Relaxed structures: Pm-3m BaSnO3(100) on I4/m Ba2CaWO6(001)

2 cells of BaSnO3(100) on 1 of Ba2CaWO6(001), with [01-1] along [100]; the film is strained by +1.6% and +1.6% in the plane and −0.7% along its normal. The learned potential PET-MAD placed the film on the substrate, for up to three pairs of terminations. DFT then relaxed up to 6 Å on each side of the interface, with the rest of the substrate held and the rest of the film rigid, and the same atoms of each slab alone.

The interface (20 Ba, 5 Ca, 60 O, 10 Sn and 5 W atoms), relaxed in r2SCAN+rVV10:
100
Lattice="5.9248 0 0 0 5.9248 0 0 0 53.76" pbc="T T F"
Ca 2.965 2.96 7.176
O 1.341 1.306 7.346
O 4.62 1.337 7.356
O 1.31 4.583 7.362
O 4.59 4.616 7.363
W 0.003 0 7.565
Ba 2.967 0 9.341
Ba 0.004 2.962 9.339
O 0.006 0.006 9.37
O 2.962 2.955 9.528
O 4.269 1.552 11.493
O 1.556 1.654 11.491
W 2.962 2.96 11.464
O 4.37 4.267 11.484
O 1.655 4.366 11.487
Ca 0 5.922 11.57
O 2.962 2.962 13.413
Ba 2.962 0 13.587
Ba 0 2.962 13.587
O 0 0 13.761
W 0 0 15.682
O 1.396 1.32 15.682
O 4.605 1.396 15.682
Ca 2.962 2.962 15.682
O 1.32 4.529 15.682
O 4.529 4.605 15.682
O 0 0 17.604
Ba 2.962 0 17.778
Ba 0 2.962 17.778
O 2.962 2.962 17.952
Ca 0 0 19.873
O 1.566 1.643 19.873
O 4.282 1.566 19.873
W 2.962 2.962 19.873
O 4.359 4.282 19.873
O 1.643 4.359 19.873
O 2.962 2.962 21.79
Ba 2.959 0.002 21.969
Ba 5.923 2.965 21.969
O 0.004 0.002 22.143
W 0 0.002 24.042
O 1.424 1.272 24.049
O 4.654 1.425 24.045
O 1.271 4.502 24.049
O 4.502 4.655 24.044
Ca 2.962 2.964 24.068
O 5.922 0.002 26.061
Ba 2.962 0.003 26.155
O 2.966 2.966 26.229
Ba 5.924 2.965 26.156
Sn 5.924 0.003 28.191
O 1.453 1.478 28.179
O 4.449 1.456 28.183
Sn 2.962 2.965 28.194
O 1.475 4.475 28.18
O 4.471 4.451 28.183
O 0.002 0.004 30.242
Ba 2.962 0.004 30.23
Ba 0 2.966 30.229
O 2.96 2.965 30.222
Sn 0 0.004 32.268
O 1.485 1.487 32.27
O 4.442 1.488 32.269
Sn 2.962 2.966 32.27
O 1.482 4.444 32.27
O 4.44 4.446 32.268
O 0 0.004 34.308
Ba 2.962 0.004 34.308
Ba 0 2.967 34.308
O 2.962 2.967 34.308
Sn 0 0.004 36.355
O 1.481 1.486 36.355
O 4.443 1.486 36.355
Sn 2.962 2.967 36.355
O 1.481 4.448 36.355
O 4.443 4.448 36.355
O 0 0.004 38.403
Ba 2.962 0.004 38.403
Ba 0 2.967 38.403
O 2.962 2.967 38.403
Sn 0 0.004 40.45
O 1.481 1.486 40.45
O 4.443 1.486 40.45
Sn 2.962 2.967 40.45
O 1.481 4.448 40.45
O 4.443 4.448 40.45
O -0.001 0.003 42.496
Ba 2.96 0.002 42.461
O 2.962 2.966 42.496
Ba 5.923 2.965 42.461
Sn 0 0.002 44.549
O 1.482 1.484 44.524
O 4.444 1.482 44.524
Sn 2.963 2.964 44.549
O 1.482 4.445 44.524
O 4.444 4.446 44.524
Ba 2.965 0.004 46.419
Ba 0.003 2.967 46.419
O 0 0 46.572
O 2.963 2.963 46.572

The strained slab of Pm-3m BaSnO3(100) alone (10 Ba, 30 O and 10 Sn atoms), relaxed in r2SCAN+rVV10:
50
Lattice="5.9248 0 0 0 5.9248 0 0 0 32" pbc="T T F"
Sn 5.924 0.008 6.831
O 1.48 1.49 6.834
O 4.442 1.489 6.834
Sn 2.961 2.971 6.831
O 1.48 4.452 6.834
O 4.443 4.452 6.834
Ba 2.961 0.009 8.79
O 5.924 0.008 8.835
O 2.961 2.971 8.835
Ba 5.923 2.972 8.79
Sn 5.923 0.009 10.88
O 1.481 1.489 10.873
O 4.443 1.491 10.873
Sn 2.961 2.972 10.88
O 1.479 4.452 10.873
O 4.442 4.453 10.873
Ba 2.961 0.01 12.915
O 5.923 0.01 12.915
O 2.961 2.972 12.915
Ba 5.923 2.972 12.915
Sn 5.923 0.01 14.962
O 1.48 1.491 14.962
O 4.442 1.491 14.962
Sn 2.961 2.972 14.962
O 1.48 4.454 14.962
O 4.442 4.454 14.962
Ba 2.961 0.01 17.01
O 5.923 0.01 17.01
O 2.961 2.972 17.01
Ba 5.923 2.972 17.01
Sn 5.923 0.01 19.057
O 1.48 1.491 19.057
O 4.442 1.491 19.057
Sn 2.961 2.972 19.057
O 1.48 4.454 19.057
O 4.442 4.454 19.057
Ba 2.959 0.008 21.068
O 5.923 0.009 21.103
O 2.961 2.971 21.103
Ba 5.921 2.97 21.068
O 1.481 1.489 23.131
O 4.443 1.488 23.131
O 1.48 4.45 23.131
O 4.443 4.452 23.131
Sn 5.924 0.007 23.156
Sn 2.962 2.97 23.156
Ba 2.964 0.01 25.026
Ba 0.002 2.972 25.026
O 5.924 0.006 25.178
O 2.962 2.968 25.178

The interface (20 Ba, 5 Ca, 60 O, 10 Sn and 5 W atoms), relaxed in r2SCAN+rVV10:
100
Lattice="5.9248 0 0 0 5.9248 0 0 0 53.76" pbc="T T F"
O 0.256 5.586 7.13
Ba 5.882 3.109 7.42
Ba 2.755 5.875 7.431
O 2.94 3.073 7.481
O 4.086 1.411 9.334
O 1.399 1.8 9.349
Ca 5.881 0.01 9.357
W 2.94 2.955 9.396
O 4.487 4.112 9.461
O 1.785 4.493 9.515
O 2.956 2.867 11.326
Ba 0.012 2.97 11.543
Ba 2.966 0.006 11.55
O 5.916 0.013 11.687
W 0 0 13.607
O 1.396 1.32 13.607
O 4.605 1.396 13.607
Ca 2.962 2.962 13.607
O 1.32 4.529 13.607
O 4.529 4.605 13.607
O 0 0 15.528
Ba 2.962 0 15.702
Ba 0 2.962 15.702
O 2.962 2.962 15.876
Ca 0 0 17.797
O 1.566 1.643 17.797
O 4.282 1.566 17.797
W 2.962 2.962 17.797
O 4.359 4.282 17.797
O 1.643 4.359 17.797
O 2.962 2.962 19.719
Ba 2.962 0 19.893
Ba 0 2.962 19.893
O 0 0 20.067
W 5.923 0.001 21.989
O 1.485 1.224 21.989
O 4.7 1.487 21.987
Ca 2.961 2.963 21.985
O 1.223 4.439 21.991
O 4.437 4.701 21.988
O 5.922 0.002 23.905
Ba 2.959 0.001 24.096
Ba 5.922 2.964 24.096
O 2.961 2.961 24.261
Ca 5.92 0.001 26.186
O 4.215 1.527 26.17
O 1.521 1.706 26.166
W 2.958 2.963 26.16
O 4.394 4.221 26.167
O 1.701 4.4 26.163
O 2.955 2.966 28.179
Ba 2.956 0.001 28.278
Ba 5.92 2.964 28.278
O 5.923 5.923 28.347
Sn 5.92 0.001 30.311
O 1.504 1.487 30.3
O 4.433 1.51 30.297
Sn 2.957 2.963 30.31
O 1.481 4.416 30.303
O 4.41 4.44 30.3
O 5.918 0.002 32.338
Ba 2.957 0.001 32.35
O 2.958 2.962 32.359
Ba 5.919 2.963 32.35
Sn 5.919 0.001 34.387
O 1.476 1.482 34.387
O 4.438 1.482 34.387
Sn 2.957 2.963 34.387
O 1.476 4.444 34.387
O 4.438 4.444 34.387
Ba 2.957 0.001 36.434
O 5.919 0.001 36.434
O 2.957 2.963 36.434
Ba 5.919 2.963 36.434
Sn 5.919 0.001 38.482
O 1.476 1.482 38.482
O 4.438 1.482 38.482
Sn 2.957 2.963 38.482
O 1.476 4.444 38.482
O 4.438 4.444 38.482
Ba 2.957 0.001 40.529
O 5.919 0.001 40.529
O 2.957 2.963 40.529
Ba 5.919 2.963 40.529
O 1.478 1.48 42.569
O 4.438 1.48 42.57
Sn 2.959 2.961 42.567
O 1.476 4.442 42.57
O 4.44 4.442 42.569
Sn 5.921 5.924 42.567
O 2.958 2.96 44.608
O 5.921 5.923 44.608
Ba 5.92 2.96 44.665
Ba 2.957 5.923 44.665
O 1.478 1.477 46.619
O 4.438 1.478 46.617
Sn 2.958 2.96 46.618
O 1.475 4.441 46.617
O 4.441 4.439 46.619
Sn 5.92 5.922 46.618

The strained slab of Pm-3m BaSnO3(100) alone (10 Ba, 30 O and 10 Sn atoms), relaxed in r2SCAN+rVV10:
50
Lattice="5.9248 0 0 0 5.9248 0 0 0 32" pbc="T T F"
O 5.917 0.002 6.827
O 2.954 2.965 6.827
Ba 2.954 0.004 6.985
Ba 5.916 2.966 6.985
Sn 5.916 0.003 8.846
Sn 2.954 2.965 8.846
O 1.473 1.484 8.879
O 4.435 1.484 8.879
O 1.473 4.446 8.879
O 4.435 4.446 8.879
Ba 2.954 0.004 10.932
O 5.916 0.003 10.906
O 2.954 2.966 10.906
Ba 5.916 2.966 10.932
Sn 5.916 0.004 12.945
O 1.472 1.485 12.945
O 4.435 1.485 12.945
Sn 2.954 2.967 12.945
O 1.472 4.448 12.945
O 4.435 4.448 12.945
Ba 2.954 0.004 14.993
O 5.916 0.004 14.993
O 2.954 2.967 14.993
Ba 5.916 2.967 14.993
Sn 5.916 0.004 17.04
O 1.472 1.485 17.04
O 4.435 1.485 17.04
Sn 2.954 2.967 17.04
O 1.472 4.448 17.04
O 4.435 4.448 17.04
Ba 2.954 0.004 19.087
O 5.916 0.004 19.087
O 2.954 2.967 19.087
Ba 5.916 2.967 19.087
Sn 5.918 0.002 21.125
O 1.475 1.484 21.128
O 4.435 1.483 21.128
Sn 2.955 2.964 21.125
O 1.473 4.446 21.128
O 4.437 4.446 21.128
Ba 2.954 0.001 23.224
O 5.917 0.001 23.167
O 2.955 2.964 23.167
Ba 5.916 2.963 23.224
Sn 5.917 0.001 25.176
O 1.475 1.48 25.177
O 4.434 1.482 25.175
Sn 2.954 2.963 25.176
O 1.472 4.444 25.175
O 4.437 4.443 25.177

The interface (20 Ba, 5 Ca, 60 O, 10 Sn and 5 W atoms), relaxed in r2SCAN+rVV10:
100
Lattice="5.9248 0 0 0 5.9248 0 0 0 53.76" pbc="T T F"
O 0.256 5.586 6.981
O 2.94 3.073 7.332
Ba 5.882 3.109 7.271
Ba 2.755 5.875 7.282
Ca 5.881 0.01 9.208
O 4.086 1.411 9.185
O 1.399 1.8 9.2
W 2.94 2.955 9.247
O 4.487 4.112 9.313
O 1.785 4.493 9.367
O 2.956 2.867 11.177
Ba 2.966 0.006 11.401
Ba 0.012 2.97 11.394
O 5.916 0.013 11.538
W 0 0 13.458
O 1.396 1.32 13.458
O 4.605 1.396 13.458
Ca 2.962 2.962 13.458
O 1.32 4.529 13.458
O 4.529 4.605 13.458
O 0 0 15.379
Ba 2.962 0 15.553
Ba 0 2.962 15.553
O 2.962 2.962 15.727
Ca 0 0 17.649
O 1.566 1.643 17.649
O 4.282 1.566 17.649
W 2.962 2.962 17.649
O 4.359 4.282 17.649
O 1.643 4.359 17.649
O 2.962 2.962 19.57
Ba 2.962 0 19.744
Ba 0 2.962 19.744
O 0 0 19.918
W 0 -0.001 21.843
O 1.433 1.277 21.808
Ca 2.962 2.962 21.82
O 4.493 4.645 21.805
O 4.642 1.433 21.868
O 1.28 4.489 21.869
O 5.922 5.924 23.771
Ba 2.966 0.006 23.936
Ba 5.923 2.966 23.938
O 2.97 2.957 24.069
O 1.643 1.654 25.73
O 4.28 4.277 25.731
W 2.963 2.964 25.97
Ca 0.001 0.002 26.055
O 4.307 1.613 26.303
O 1.618 4.313 26.3
O 2.962 2.962 28.051
O 0 0.001 28.361
Sn 4.452 1.473 28.422
Sn 1.473 4.454 28.421
O 2.963 0.001 28.583
O 0.001 2.964 28.58
Ba 1.474 1.476 30.407
O 4.359 1.567 30.435
O 1.565 4.361 30.434
Ba 4.45 4.451 30.406
O 5.922 -0.001 32.4
O 2.96 0.004 32.486
Sn 4.436 1.49 32.475
O 0.002 2.961 32.486
O 2.965 2.966 32.511
Sn 1.489 4.438 32.475
Ba 1.481 1.484 34.51
O 4.443 1.484 34.51
O 1.481 4.446 34.51
Ba 4.443 4.446 34.51
O 0 0.002 36.557
O 2.962 0.002 36.557
Sn 4.443 1.484 36.557
O 0 2.965 36.557
O 2.962 2.965 36.557
Sn 1.481 4.446 36.557
Ba 1.481 1.484 38.605
O 4.443 1.484 38.605
O 1.481 4.446 38.605
Ba 4.443 4.446 38.605
O 0 0.002 40.652
O 2.962 0.002 40.652
Sn 4.443 1.484 40.652
O 0 2.965 40.652
O 2.962 2.965 40.652
Sn 1.481 4.446 40.652
Ba 1.479 1.481 42.663
O 4.443 1.482 42.698
O 1.481 4.445 42.698
Ba 4.442 4.444 42.663
O 2.963 0 44.727
O 0.001 2.963 44.727
O 2.963 2.961 44.726
O 0.001 5.924 44.726
Sn 4.444 1.481 44.751
Sn 1.482 4.443 44.751
Ba 1.484 1.483 46.621
Ba 4.447 4.446 46.621
O 4.444 1.479 46.774
O 1.482 4.442 46.774
